Relaxed structures from a DFT study of these cases:
- Sn on Ga's site with added F near the interface of amorphous SiO2 on amorphous InGaZnO4 (model 2)
- Sn on Ga's site near the interface of amorphous SiO2 on amorphous InGaZnO4 (model 2)

They can include metastable forms and reference structures, such as a clean host or a free molecule. Learned potentials proposed many of the starting structures, and made any amorphous part.

A periodic cell (FGa19In20O150Si35SnZn20, charge +1, net moment 1 μB), relaxed in r2SCAN:
246
Lattice="11 0 0 0 11 0 0 0 26.7144" pbc="T T T"
In 10.993 9.01 0.031
In 8.441 5.817 0.115
O 3.521 9.018 0.136
Zn 9.042 1.144 0.217
O 7.009 1.465 0.151
O 7.258 3.968 0.55
Zn 10.744 3.502 0.591
O 6.718 6.914 0.745
Zn 5.892 0.184 0.929
O 6.767 9.481 0.903
O 9.744 10.516 0.973
Ga 2.545 10.486 1.067
Zn 2.659 7.524 1.209
O 9.72 7.763 1.249
Zn 2.374 2.522 1.685
O 3.952 6.21 1.691
O 4.226 0.04 1.754
O 9.572 2.397 1.806
O 1.447 9.146 1.795
O 1.04 4.045 1.996
O 1.619 0.822 2.121
O 9.095 5.306 2.109
In 8.481 9.201 2.228
Zn 10.569 0.689 2.42
Zn 10.7 6.552 2.357
In 7.895 3.419 2.566
In 5.715 6.639 2.579
O 1.483 6.805 2.934
O 3.518 3.28 2.977
In 2.822 5.204 3.167
O 6.608 1.978 3.347
O 7.464 7.619 3.439
Ga 4.562 10.239 3.408
O 8.938 10.791 3.509
O 6.747 5.047 3.641
Ga 1.652 8.555 3.615
In 0.038 3.554 3.744
O 3.553 8.729 3.716
Ga 8.486 5.967 3.832
O 6.347 10.162 3.773
Zn 4.824 2.363 4.003
Zn 1.924 0.764 4.174
O 0.196 1.601 4.274
Ga 7.372 0.635 4.389
O 9.142 4.048 4.401
O 4.417 6.215 4.439
O 10.049 6.739 4.427
O 3.843 0.593 4.457
O 0.915 9.966 4.593
Zn 10.088 0.057 5.118
O 1.526 4.601 5.059
Zn 6.873 8.642 5.09
Ga 5.731 5.11 5.314
O 1.808 7.734 5.542
Ga 3.721 7.665 5.478
O 8.628 1.308 5.628
O 4.583 3.598 5.604
O 5.038 8.951 6.006
Ga 2.765 3.599 6.09
In 0.251 6.293 6.082
O 6.641 6.708 6.124
O 8.303 9.534 6.055
O 6.163 0.944 6.226
In 4.315 0.003 6.447
O 2.439 1.772 6.38
In 9.002 3.22 6.38
O 7.026 4.204 6.427
Ga 1.084 9.436 6.431
O 10.98 10.928 6.911
O 9.532 5.298 7.142
O 3.976 6.64 7.112
Zn 7.853 0.358 7.244
Zn 6.109 2.667 7.242
O 2.689 9.841 7.222
Ga 7.72 5.776 7.316
Ga 0.855 1.464 7.363
O 10.848 2.992 7.378
O 10.873 8.268 7.418
Zn 5.582 7.716 7.522
Ga 9.069 8.792 7.505
O 2.81 4.05 7.876
O 7.993 2.249 8.125
O 1.057 6.076 8.194
Ga 2.93 5.865 8.368
O 8.169 7.41 8.37
O 4.465 0.52 8.559
Zn 3.364 2.268 8.563
Zn 10.941 4.495 8.609
O 8.434 10.098 8.711
O 1.632 1.466 9.046
O 5.32 3.001 9.042
O 7.113 5.266 9.079
In 3.519 9.615 9.105
Ga 0.636 7.768 9.228
O 5.367 8.576 9.178
O 2.601 7.66 9.63
Ga 8.611 2.703 9.774
Ga 8.682 6.168 9.823
Ga 5.659 4.589 9.938
Zn 9.911 10.543 9.903
O 3.906 5.433 10.009
O 0.572 9.539 9.976
O 9.467 4.391 10.125
O 9.945 1.486 10.165
O 10.293 7.045 10.245
In 7.177 8.924 10.161
In 5.484 1.237 10.309
Ga 0.681 1.986 10.488
F 3.601 2.48 10.818
O 1.015 3.848 10.753
O 2.995 10.771 10.781
O 6.532 10.652 11.046
O 7.373 2.279 11.094
O 7.809 7.107 11.188
Ga 3.616 7.303 11.249
Sn 2.872 4.242 11.425
O 8.972 9.727 11.509
O 4.113 0.089 11.655
O 5.711 4.691 11.801
Zn 10.52 4.718 11.882
In 1.321 10.104 11.861
O 0.861 1.152 12.109
O 5.184 7.915 12.074
In 7.858 0.453 12.34
In 9.603 7.913 12.291
O 2.887 5.976 12.421
O 2.607 8.467 12.368
Zn 6.888 3.397 12.708
In 6.6 6.433 12.796
O 10.769 6.321 12.858
In 4.24 9.597 13.219
O 2.698 3.499 13.265
Zn 1.377 7.165 13.353
O 6.282 1.76 13.454
O 8.058 4.785 13.468
O 0.265 9.058 13.516
O 10.351 3.563 13.589
O 9.106 0.852 13.83
In 0.969 2.196 13.846
O 8.108 7.604 13.85
O 2.362 10.588 13.939
In 3.401 5.109 14.378
O 5.615 10.488 14.397
Si 9.164 4.191 14.544
O 5.27 6.185 14.49
Si 1.097 9.918 14.664
Si 5.652 1.051 14.779
O 0.141 0.13 15.156
Si 9.495 0.085 15.171
O 4.176 1.658 15.15
O 2.106 6.546 15.197
O 8.837 9.628 15.27
O 8.303 3.118 15.401
Si 8.137 8.191 15.36
O 1.707 2.715 15.619
O 4.009 8.246 15.579
O 9.81 5.137 15.712
Si 5.295 7.24 15.754
O 6.587 8.156 15.851
O 1.46 8.984 15.922
O 6.556 1.337 16.105
Si 3.194 2.476 16.116
O 3.911 4.034 16.223
Si 2.523 7.803 16.157
O 9.123 0.874 16.515
Si 7.974 1.998 16.516
O 8.94 7.391 16.496
O 5.059 6.289 17.035
Si 9.394 5.953 17.059
Si 4.646 4.804 17.51
O 3.105 1.9 17.599
O 2.651 7.547 17.721
O 5.92 3.97 17.948
O 8.189 5.234 17.873
O 8.037 2.593 18.009
O 10.571 6.207 18.139
O 0.723 0.777 18.399
Si 7.428 3.978 18.547
O 3.599 4.868 18.705
Si 1.994 1.765 18.765
O 1.394 3.189 19.232
Si 2.593 7.933 19.297
O 9.873 9.763 19.257
Si 10.841 0.053 19.569
O 3.016 9.463 19.556
Si 10.849 6.557 19.71
O 1.115 7.552 19.793
O 2.895 1.101 19.935
O 3.618 7.035 20.143
O 7.438 4.003 20.154
Si 3.765 5.439 20.226
O 9.894 1.132 20.342
O 9.668 7.416 20.43
O 0.115 5.143 20.476
Si 1.23 3.971 20.646
Si 9.274 8.982 20.599
O 0.958 10.549 20.645
Si 2.556 10.654 20.564
O 5.232 5.202 20.77
O 7.679 9.042 20.949
O 2.621 4.697 21.076
Si 6.508 4.473 21.403
Si 9.363 0.585 21.784
O 0.93 2.833 21.753
O 9.802 9.975 21.828
O 7.741 0.534 21.866
O 3.179 10.606 22.024
O 5.938 3.214 22.241
Si 7.211 10.009 22.198
O 7.289 5.521 22.316
O 5.618 9.872 22.287
O 10.003 1.502 22.945
Si 4.413 10.632 23.04
Si 0.43 2.247 23.166
O 9.593 4.992 23.406
O 8.821 7.424 23.377
O 4.958 1.093 23.451
Si 5.367 2.636 23.62
Si 8.251 5.908 23.551
O 7.811 9.742 23.691
O 1.368 1.208 24.006
O 3.997 3.367 24.163
O 0.452 3.47 24.207
O 0.932 5.994 24.258
Si 8.857 8.7 24.374
O 3.891 9.912 24.378
Si 10.765 4.887 24.487
O 6.511 2.87 24.757
O 3.207 7.342 24.776
O 10.296 9.213 24.821
O 7.571 5.678 24.969
Si 2.052 6.361 25.365
O 5.576 8.297 25.438
Si 3.997 8.642 25.356
Si 1.216 1.254 25.633
Si 3.485 3.518 25.689
O 8.155 8.235 25.792
O 2.759 4.949 25.887
O 10.243 4.901 26.045
O 10.803 1.819 26.196
O 2.403 2.347 26.222
O 1.541 10.791 26.234
Si 6.394 2.932 26.374
Si 6.728 8.252 26.538
O 1.298 7.133 26.572
O 4.779 3.18 26.657

A periodic cell (FGa19In20O150Si35SnZn20), relaxed in r2SCAN:
246
Lattice="11 0 0 0 11 0 0 0 26.7144" pbc="T T T"
O 6.995 1.457 0.149
In 8.418 5.812 0.126
In 0.001 9.009 0.061
O 3.518 9.032 0.141
Zn 9.031 1.139 0.235
O 7.243 3.962 0.546
Zn 10.716 3.504 0.607
O 6.699 6.919 0.756
O 6.773 9.492 0.915
Zn 5.902 0.202 1.003
O 9.749 10.517 0.988
Ga 2.544 10.496 1.099
Zn 2.663 7.531 1.223
O 9.717 7.766 1.268
Zn 2.34 2.519 1.714
O 3.951 6.213 1.697
O 4.229 0.026 1.794
O 9.533 2.395 1.794
O 1.453 9.143 1.808
O 1.007 4.036 2.013
O 9.075 5.304 2.113
O 1.625 0.817 2.158
In 8.475 9.198 2.244
Zn 10.561 0.694 2.438
Zn 10.684 6.551 2.388
In 7.865 3.412 2.58
In 5.701 6.643 2.61
O 3.525 3.291 2.947
O 1.48 6.803 2.925
In 2.814 5.204 3.176
O 6.578 1.956 3.342
O 7.462 7.615 3.441
Ga 4.555 10.224 3.45
O 8.893 10.798 3.505
O 6.726 5.036 3.644
Ga 1.669 8.539 3.634
O 3.566 8.7 3.722
In 0.004 3.549 3.766
Ga 8.47 5.955 3.848
O 6.342 10.158 3.809
Zn 4.793 2.347 4.014
O 0.122 1.577 4.233
Zn 1.898 0.785 4.268
Ga 7.337 0.648 4.442
O 9.103 4.043 4.402
O 4.399 6.2 4.449
O 10.048 6.722 4.426
O 3.854 0.573 4.505
O 0.935 9.949 4.597
O 1.489 4.615 5.03
Zn 6.904 8.634 5.12
Zn 10.016 10.99 5.106
Ga 5.702 5.077 5.334
Ga 3.729 7.638 5.521
O 8.617 1.328 5.646
O 4.519 3.594 5.562
O 1.815 7.703 5.552
Ga 2.708 3.575 6.04
O 5.053 8.924 6.006
In 0.233 6.292 6.119
O 6.644 6.699 6.066
O 8.335 9.553 6.065
O 2.262 1.773 6.206
O 6.175 0.954 6.278
In 8.979 3.242 6.414
Ga 1.092 9.432 6.439
O 6.974 4.179 6.457
In 4.362 10.948 6.483
O 10.903 10.879 6.853
O 9.532 5.302 7.085
O 4.03 6.606 7.138
O 2.705 9.792 7.226
Zn 7.876 0.403 7.302
Ga 0.732 1.449 7.283
Ga 7.738 5.804 7.266
Zn 6.141 2.639 7.421
O 10.853 3.046 7.362
O 10.899 8.28 7.443
Zn 5.636 7.708 7.548
Ga 9.094 8.861 7.557
O 2.787 4.007 7.82
O 8.035 2.291 8.173
O 1.084 6.063 8.199
O 8.202 7.428 8.273
Ga 2.954 5.809 8.365
O 4.389 0.581 8.537
Zn 3.213 2.233 8.524
Zn 10.98 4.474 8.726
O 8.427 10.155 8.767
O 1.522 1.167 8.889
O 7.069 5.392 8.991
O 5.421 8.757 9.083
O 5.348 2.993 9.185
Ga 0.679 7.784 9.233
In 3.501 9.688 9.159
O 2.635 7.693 9.609
Ga 8.635 6.266 9.792
Ga 8.661 2.719 9.85
Ga 5.714 4.631 9.928
O 3.926 5.405 9.991
Zn 9.925 10.667 9.972
O 10.089 1.592 10.09
O 9.405 4.485 10.116
O 0.544 9.539 10.056
O 10.293 7.102 10.201
In 7.042 9.126 10.307
Ga 0.91 1.997 10.417
O 2.986 2.318 10.504
In 4.965 1.331 10.552
O 0.964 3.94 10.677
O 7.867 7.29 11.146
O 3.514 10.602 11.059
O 7.494 2.285 11.193
Ga 3.664 7.206 11.208
Sn 2.92 4.039 11.422
O 6.111 10.762 11.376
O 8.788 9.877 11.489
O 6.117 4.966 11.661
In 1.558 10.173 11.773
Zn 10.54 4.751 11.87
O 5.27 7.951 11.896
O 0.871 1.138 12.065
F 4.726 2.969 12.058
In 9.681 8.055 12.188
O 3.026 5.841 12.344
O 2.675 8.371 12.344
In 7.754 0.566 12.417
Zn 6.849 3.476 12.681
O 10.777 6.391 12.801
In 6.729 6.552 12.805
In 4.404 9.719 12.837
O 2.423 3.567 13.311
Zn 1.419 7.158 13.265
O 0.316 9.137 13.371
O 6.438 1.841 13.636
O 10.271 3.56 13.572
O 8.001 4.843 13.638
O 9.148 0.762 13.85
In 0.854 2.174 13.837
O 8.213 7.716 13.809
O 2.47 10.583 13.821
In 3.404 5.099 14.322
O 5.588 10.507 14.292
O 5.261 6.24 14.412
Si 1.183 9.936 14.533
Si 9.13 4.164 14.597
Si 5.704 1.026 14.825
O 0.235 0.134 15.099
O 2.144 6.557 15.126
Si 9.587 0.048 15.193
O 4.239 1.654 15.194
Si 8.203 8.18 15.361
O 8.973 9.582 15.403
O 8.312 3.065 15.471
O 1.686 2.563 15.63
O 4.052 8.255 15.645
Si 5.321 7.245 15.712
O 9.867 5.046 15.771
O 6.631 8.148 15.787
O 1.497 8.988 15.797
Si 3.186 2.448 16.101
Si 2.546 7.811 16.094
O 6.624 1.163 16.174
O 3.88 4.034 16.176
O 9.237 0.86 16.538
O 8.918 7.291 16.487
Si 8.016 1.908 16.55
O 5.124 6.248 16.977
Si 9.407 5.883 17.082
Si 4.67 4.777 17.45
O 3.142 1.945 17.621
O 2.568 7.535 17.669
O 5.927 3.91 17.89
O 8.216 5.151 17.906
O 8.029 2.498 18.054
O 10.564 6.194 18.172
O 0.745 0.79 18.402
Si 7.418 3.9 18.54
O 3.643 4.859 18.667
Si 2.017 1.781 18.764
O 1.403 3.196 19.247
Si 2.579 7.933 19.237
O 9.883 9.775 19.265
O 2.998 9.469 19.494
Si 10.856 0.066 19.564
Si 10.856 6.557 19.731
O 1.127 7.546 19.808
O 2.907 1.102 19.939
O 3.641 7.053 20.058
O 7.392 3.945 20.15
Si 3.792 5.46 20.174
O 9.914 1.144 20.346
O 0.125 5.148 20.509
O 9.685 7.429 20.455
Si 2.566 10.642 20.535
Si 9.294 8.996 20.61
O 0.968 10.551 20.641
Si 1.255 3.987 20.655
O 5.247 5.245 20.761
O 2.648 4.732 21.041
O 7.7 9.057 20.965
Si 6.493 4.467 21.395
Si 9.386 0.6 21.79
O 0.98 2.856 21.778
O 9.823 9.99 21.838
O 7.764 0.548 21.886
O 3.201 10.553 21.988
O 5.886 3.233 22.245
Si 7.237 10.022 22.219
O 7.309 5.492 22.306
O 5.646 9.878 22.311
O 10.028 1.524 22.943
Si 4.411 10.622 23.031
Si 0.456 2.262 23.18
O 4.918 1.099 23.43
O 9.602 4.994 23.416
O 8.805 7.417 23.386
Si 5.331 2.638 23.622
Si 8.25 5.895 23.554
O 7.839 9.751 23.71
O 1.378 1.213 24.024
O 3.967 3.366 24.179
O 0.464 3.479 24.227
O 0.935 6.001 24.272
Si 8.861 8.686 24.394
O 3.88 9.908 24.368
Si 10.769 4.894 24.504
O 6.485 2.856 24.753
O 3.215 7.342 24.79
O 10.305 9.181 24.843
O 7.564 5.661 24.968
Si 2.055 6.368 25.38
O 5.578 8.318 25.447
Si 3.995 8.652 25.365
Si 1.21 1.258 25.652
Si 3.47 3.519 25.71
O 8.148 8.222 25.805
O 2.755 4.955 25.906
O 10.235 4.909 26.056
O 10.791 1.82 26.199
O 2.387 2.355 26.243
O 1.541 10.799 26.258
Si 6.382 2.923 26.374
O 1.302 7.142 26.582
Si 6.721 8.26 26.556
O 4.769 3.175 26.663

A periodic cell (FGa19In20O150Si35SnZn20), relaxed in r2SCAN:
246
Lattice="11 0 0 0 11 0 0 0 26.7144" pbc="T T T"
O 7.002 1.45 0.149
In 8.416 5.789 0.093
In 0.001 9.025 0.055
O 3.527 9.03 0.148
Zn 9.04 1.155 0.23
O 7.258 3.951 0.536
Zn 10.742 3.511 0.605
O 6.71 6.902 0.737
O 6.801 9.48 0.896
Zn 5.909 0.175 0.972
O 9.755 10.538 0.986
Ga 2.553 10.501 1.099
Zn 2.664 7.54 1.23
O 9.735 7.799 1.279
Zn 2.37 2.529 1.717
O 3.963 6.224 1.691
O 4.242 0.033 1.78
O 9.558 2.404 1.788
O 1.453 9.157 1.812
O 1.04 4.054 2.004
O 9.097 5.32 2.088
O 1.638 0.83 2.153
In 8.493 9.226 2.253
Zn 10.576 0.712 2.442
Zn 10.71 6.568 2.36
In 7.903 3.428 2.577
In 5.723 6.657 2.587
O 1.496 6.818 2.938
O 3.54 3.303 2.968
In 2.838 5.221 3.178
O 6.617 1.984 3.35
O 7.48 7.632 3.433
Ga 4.579 10.238 3.442
O 8.943 10.814 3.529
O 6.758 5.059 3.621
Ga 1.662 8.568 3.637
O 3.565 8.726 3.704
In 0.057 3.584 3.771
Ga 8.501 5.976 3.824
O 6.377 10.175 3.756
Zn 4.832 2.37 4.004
O 0.168 1.616 4.242
Zn 1.928 0.81 4.258
Ga 7.372 0.66 4.433
O 9.152 4.064 4.391
O 4.434 6.226 4.429
O 10.073 6.741 4.417
O 3.874 0.601 4.475
O 0.94 9.986 4.613
Zn 10.082 0.067 5.142
O 1.547 4.621 5.053
Zn 6.916 8.671 5.099
Ga 5.746 5.122 5.31
Ga 3.742 7.675 5.482
O 8.65 1.349 5.647
O 4.588 3.611 5.593
O 1.827 7.747 5.551
O 5.049 8.98 5.966
Ga 2.771 3.589 6.091
In 0.259 6.32 6.108
O 6.673 6.742 6.073
O 8.34 9.577 6.071
O 6.197 0.951 6.208
O 2.357 1.777 6.25
In 9.047 3.253 6.411
O 7.058 4.231 6.378
In 4.338 0.027 6.475
Ga 1.106 9.469 6.454
O 10.985 10.955 6.915
O 9.577 5.311 7.085
O 4.032 6.632 7.088
Zn 6.143 2.694 7.215
O 2.711 9.867 7.245
Zn 7.882 0.415 7.29
Ga 7.782 5.828 7.256
Ga 0.876 1.481 7.376
O 10.889 3.022 7.423
O 10.894 8.318 7.431
Zn 5.63 7.743 7.487
Ga 9.08 8.863 7.56
O 2.79 4.063 7.859
O 8.025 2.302 8.13
O 1.079 6.099 8.175
O 8.23 7.424 8.315
Ga 2.954 5.889 8.352
O 4.449 0.608 8.537
Zn 0.048 4.486 8.719
Zn 3.346 2.412 8.776
O 8.395 10.15 8.765
O 5.365 3.066 8.954
O 7.161 5.324 8.968
O 5.434 8.741 9.042
O 1.651 1.394 9.051
Ga 0.675 7.82 9.22
In 3.545 9.714 9.153
O 2.622 7.724 9.545
Ga 8.576 2.741 9.818
Ga 5.681 4.664 9.805
Ga 8.699 6.202 9.807
O 3.951 5.498 9.951
O 0.554 9.59 10.011
Zn 9.877 10.589 9.981
O 9.456 4.421 10.15
O 9.94 1.539 10.166
O 10.326 7.096 10.213
In 7.049 8.974 10.303
In 5.343 1.308 10.358
Ga 0.688 2.024 10.459
O 1.047 3.888 10.616
O 3.63 2.454 10.823
O 3.524 10.624 11.014
O 7.3 2.178 11.069
Ga 3.675 7.195 11.131
O 7.886 7.168 11.172
O 6.144 10.633 11.337
O 8.785 9.784 11.495
Sn 2.911 4.07 11.566
O 6.082 4.834 11.557
In 1.584 10.198 11.738
O 5.302 7.909 11.795
Zn 10.643 4.693 11.946
O 0.904 1.176 12.06
In 9.663 7.984 12.243
O 3.017 5.904 12.329
O 2.699 8.387 12.271
In 7.741 0.484 12.383
In 4.42 9.704 12.73
Zn 6.619 3.428 12.751
O 10.802 6.357 12.825
In 6.651 6.455 12.775
F 4.499 3.735 13.243
Zn 1.459 7.162 13.22
O 1.921 3.831 13.28
O 0.322 9.114 13.335
O 6.316 1.715 13.522
O 10.094 3.487 13.535
O 7.832 4.782 13.655
O 9.091 0.744 13.831
O 8.156 7.639 13.817
O 2.45 10.578 13.78
In 0.736 2.177 13.863
O 5.55 10.405 14.263
In 3.341 5.087 14.353
O 5.203 6.339 14.383
Si 1.172 9.931 14.497
Si 8.995 4.117 14.581
Si 5.644 0.926 14.784
O 0.195 0.13 15.038
O 2.134 6.603 15.116
Si 9.551 0.01 15.162
O 4.21 1.57 15.206
Si 8.171 8.137 15.358
O 8.968 9.532 15.352
O 8.195 3.013 15.459
O 1.69 2.517 15.601
O 9.774 4.991 15.736
Si 5.291 7.277 15.715
O 4.035 8.302 15.722
O 6.619 8.154 15.84
O 1.477 9.024 15.793
O 6.598 1.061 16.106
Si 3.175 2.4 16.101
Si 2.522 7.843 16.105
O 3.842 3.991 16.18
O 9.204 0.824 16.507
Si 7.954 1.84 16.531
O 8.904 7.257 16.484
O 5.089 6.22 16.941
Si 9.368 5.835 17.066
Si 4.637 4.757 17.432
O 3.118 1.899 17.62
O 2.502 7.529 17.674
O 5.887 3.88 17.873
O 8.188 5.091 17.892
O 7.954 2.426 18.035
O 10.532 6.136 18.156
O 0.722 0.761 18.407
Si 7.375 3.847 18.52
O 3.621 4.849 18.66
Si 1.998 1.75 18.765
O 1.386 3.171 19.236
Si 2.536 7.913 19.242
O 9.866 9.749 19.267
O 2.96 9.446 19.506
Si 10.835 0.04 19.572
Si 10.82 6.519 19.714
O 1.085 7.516 19.81
O 2.885 1.079 19.947
O 7.357 3.9 20.13
O 3.606 7.035 20.057
Si 3.771 5.443 20.167
O 9.889 1.117 20.351
O 9.643 7.395 20.43
O 0.099 5.116 20.5
Si 2.542 10.622 20.547
Si 1.238 3.963 20.644
Si 9.269 8.965 20.606
O 0.943 10.537 20.658
O 5.229 5.234 20.756
O 2.629 4.708 21.033
O 7.676 9.039 20.965
Si 6.48 4.45 21.378
Si 9.376 0.57 21.798
O 0.966 2.827 21.765
O 9.802 9.956 21.838
O 7.754 0.527 21.903
O 3.183 10.534 21.997
O 5.877 3.227 22.244
Si 7.222 10 22.224
O 7.324 5.472 22.269
O 5.63 9.868 22.317
O 10.032 1.49 22.949
Si 4.397 10.615 23.034
Si 0.456 2.242 23.174
O 4.901 1.095 23.425
O 9.616 4.98 23.397
O 8.817 7.399 23.365
Si 8.258 5.875 23.524
Si 5.325 2.631 23.621
O 7.825 9.718 23.713
O 1.386 1.203 24.024
O 3.968 3.368 24.181
O 0.472 3.469 24.211
O 0.943 5.995 24.273
Si 8.868 8.662 24.379
O 3.877 9.905 24.378
Si 10.779 4.883 24.489
O 6.481 2.838 24.751
O 3.22 7.337 24.802
O 10.306 9.174 24.832
O 7.563 5.634 24.933
Si 2.056 6.365 25.388
O 5.586 8.318 25.445
Si 4.002 8.647 25.372
Si 1.219 1.256 25.651
Si 3.475 3.519 25.713
O 8.165 8.177 25.79
O 2.755 4.95 25.915
O 10.24 4.899 26.04
O 10.803 1.827 26.194
O 2.398 2.349 26.244
O 1.543 10.796 26.259
Si 6.386 2.914 26.372
Si 6.74 8.246 26.542
O 1.302 7.141 26.589
O 4.776 3.177 26.666

A periodic cell (FGa19In20O150Si35SnZn20, charge +1, net moment 1 μB), relaxed in r2SCAN:
246
Lattice="11 0 0 0 11 0 0 0 26.7144" pbc="T T T"
In 8.39 5.763 0.076
In 0.018 9.021 0.074
Zn 9.017 1.18 0.224
O 6.986 1.448 0.154
O 3.522 9.036 0.153
Zn 10.726 3.515 0.606
O 7.235 3.945 0.55
O 6.708 6.898 0.748
Zn 5.884 0.159 0.934
O 6.79 9.473 0.906
O 9.733 10.567 1.042
Ga 2.555 10.5 1.107
Zn 2.671 7.537 1.229
O 9.749 7.832 1.305
Zn 2.345 2.535 1.697
O 3.959 6.208 1.689
O 4.24 0.033 1.794
O 9.548 2.395 1.79
O 1.453 9.166 1.823
O 1.019 4.053 2.009
O 9.09 5.327 2.074
O 1.627 0.832 2.17
Zn 10.712 6.556 2.349
In 8.458 9.188 2.271
Zn 10.581 0.713 2.465
In 7.899 3.425 2.575
In 5.717 6.635 2.588
O 1.502 6.821 2.922
O 3.498 3.286 2.981
In 2.827 5.219 3.177
O 6.605 1.996 3.37
O 7.473 7.62 3.44
Ga 4.604 10.226 3.447
O 9.029 10.803 3.51
O 6.76 5.053 3.624
Ga 1.668 8.561 3.64
O 3.577 8.722 3.706
In 0.064 3.574 3.787
Ga 8.507 5.964 3.822
O 6.42 10.18 3.761
Zn 4.806 2.368 3.992
O 0.137 1.581 4.212
Zn 1.929 0.809 4.296
O 9.145 4.038 4.374
O 4.431 6.211 4.432
O 10.086 6.722 4.394
O 3.892 0.581 4.488
Ga 7.301 0.695 4.493
O 0.924 9.977 4.62
O 1.546 4.622 5.044
Zn 6.932 8.641 5.12
Zn 10.038 10.955 5.184
Ga 5.747 5.115 5.31
O 1.837 7.742 5.538
Ga 3.753 7.664 5.486
O 8.663 1.303 5.637
O 4.592 3.594 5.595
O 5.072 8.967 5.963
O 8.454 9.536 5.983
Ga 2.768 3.587 6.079
In 0.257 6.317 6.108
O 6.668 6.743 6.068
O 6.215 0.938 6.21
O 2.31 1.781 6.192
In 9.036 3.258 6.399
O 7.053 4.229 6.381
Ga 1.127 9.453 6.457
In 4.362 10.993 6.484
O 10.991 10.957 6.895
O 9.557 5.321 7.014
O 4.021 6.627 7.097
Zn 6.111 2.713 7.219
O 2.724 9.855 7.241
Zn 7.884 0.44 7.336
Ga 7.779 5.838 7.258
Ga 0.86 1.503 7.364
O 10.885 3.044 7.377
O 10.925 8.321 7.434
Zn 5.625 7.705 7.516
Ga 9.112 8.859 7.544
O 2.798 4.047 7.845
O 7.997 2.299 8.094
O 1.073 6.095 8.175
O 8.275 7.425 8.299
Ga 2.94 5.87 8.356
O 4.439 0.618 8.52
Zn 0.017 4.492 8.736
O 8.412 10.149 8.72
Zn 3.337 2.406 8.783
O 1.63 1.414 9.034
O 5.369 3.061 8.971
O 7.04 5.456 8.952
O 5.451 8.783 9.016
Ga 0.681 7.816 9.241
In 3.543 9.711 9.158
O 2.632 7.722 9.564
Ga 8.561 2.739 9.788
Ga 5.667 4.665 9.821
Ga 8.702 6.194 9.806
O 9.385 4.42 9.941
O 3.914 5.468 9.968
O 0.573 9.601 10
Zn 9.882 10.585 9.972
O 9.931 1.539 10.112
O 10.325 7.111 10.232
In 7.031 8.945 10.327
In 5.328 1.304 10.368
Ga 0.662 2.066 10.444
O 1.035 3.921 10.601
O 3.608 2.445 10.819
O 3.534 10.646 11.003
O 7.3 2.173 11.057
O 7.888 7.145 11.179
Ga 3.67 7.208 11.156
O 6.144 10.632 11.337
Sn 2.936 4.098 11.534
O 8.777 9.778 11.466
O 6.027 4.814 11.591
In 1.589 10.234 11.73
O 5.317 7.911 11.775
O 0.872 1.194 12.034
In 9.667 7.983 12.236
Zn 0.025 4.675 12.325
O 3.02 5.92 12.35
O 2.73 8.432 12.293
In 7.743 0.481 12.38
In 4.443 9.726 12.721
Zn 6.639 3.418 12.752
In 6.659 6.441 12.794
O 10.853 6.438 12.898
F 4.363 3.686 13.233
O 1.776 3.9 13.184
Zn 1.492 7.269 13.282
O 0.333 9.171 13.325
O 6.32 1.721 13.528
O 10.097 3.438 13.623
O 7.837 4.762 13.67
O 9.083 0.718 13.838
O 8.173 7.636 13.814
O 2.438 10.659 13.773
In 0.749 2.112 13.878
O 5.568 10.406 14.255
In 3.293 5.084 14.365
O 5.192 6.33 14.381
Si 1.182 9.974 14.496
Si 8.978 4.097 14.628
Si 5.662 0.921 14.794
O 0.199 0.164 15.058
O 2.132 6.617 15.143
Si 9.547 0.006 15.179
O 4.234 1.562 15.228
Si 8.183 8.13 15.36
O 9.007 9.514 15.368
O 1.772 2.642 15.518
O 8.157 3.013 15.504
Si 5.3 7.281 15.707
O 4.045 8.308 15.716
O 9.766 4.984 15.763
O 6.623 8.168 15.807
O 1.5 9.05 15.774
O 6.609 1.028 16.12
Si 3.217 2.43 16.101
Si 2.535 7.867 16.12
O 3.899 4.009 16.177
O 9.205 0.822 16.521
O 8.879 7.241 16.499
Si 7.945 1.825 16.567
O 5.125 6.241 16.95
Si 9.368 5.833 17.093
Si 4.668 4.781 17.444
O 3.082 1.915 17.605
O 2.507 7.569 17.687
O 5.9 3.891 17.905
O 8.212 5.071 17.932
O 7.941 2.402 18.072
O 10.537 6.158 18.171
O 0.705 0.78 18.413
Si 7.386 3.834 18.555
O 3.625 4.875 18.649
Si 1.981 1.768 18.768
O 1.373 3.19 19.241
Si 2.539 7.935 19.262
O 9.859 9.761 19.282
O 2.963 9.466 19.531
Si 10.824 0.057 19.583
Si 10.824 6.537 19.73
O 1.087 7.536 19.824
O 2.879 1.101 19.942
O 3.608 7.049 20.067
O 7.368 3.888 20.163
Si 3.775 5.457 20.163
O 9.874 1.13 20.363
O 9.646 7.407 20.45
O 0.104 5.135 20.518
Si 9.266 8.976 20.621
Si 2.535 10.649 20.557
Si 1.239 3.978 20.651
O 5.237 5.242 20.742
O 0.937 10.564 20.668
O 2.638 4.714 21.03
O 7.673 9.044 20.98
Si 6.479 4.467 21.387
Si 9.367 0.581 21.811
O 0.97 2.842 21.776
O 7.745 0.534 21.928
O 9.795 9.967 21.857
O 3.171 10.575 22.012
Si 7.211 10.006 22.233
O 5.866 3.256 22.265
O 7.32 5.506 22.267
O 5.617 9.877 22.323
O 10.026 1.503 22.959
Si 4.39 10.63 23.041
Si 0.453 2.249 23.177
O 4.904 1.103 23.447
O 9.601 4.97 23.405
O 8.853 7.402 23.399
Si 8.256 5.886 23.523
Si 5.313 2.643 23.629
O 7.801 9.71 23.728
O 1.376 1.204 24.033
O 3.95 3.37 24.194
O 0.471 3.47 24.227
O 0.925 6.003 24.283
Si 8.857 8.676 24.398
O 3.87 9.912 24.385
Si 10.768 4.882 24.491
O 6.465 2.853 24.766
O 3.208 7.339 24.812
O 7.541 5.644 24.924
O 10.274 9.236 24.881
Si 2.043 6.366 25.393
Si 3.993 8.651 25.371
O 5.576 8.315 25.454
Si 1.199 1.255 25.654
Si 3.455 3.52 25.721
O 8.162 8.173 25.808
O 2.734 4.952 25.928
O 10.227 4.899 26.045
O 10.781 1.82 26.203
O 2.375 2.35 26.26
O 1.521 10.798 26.282
Si 6.361 2.912 26.38
Si 6.731 8.237 26.547
O 1.294 7.147 26.599
O 4.752 3.17 26.682
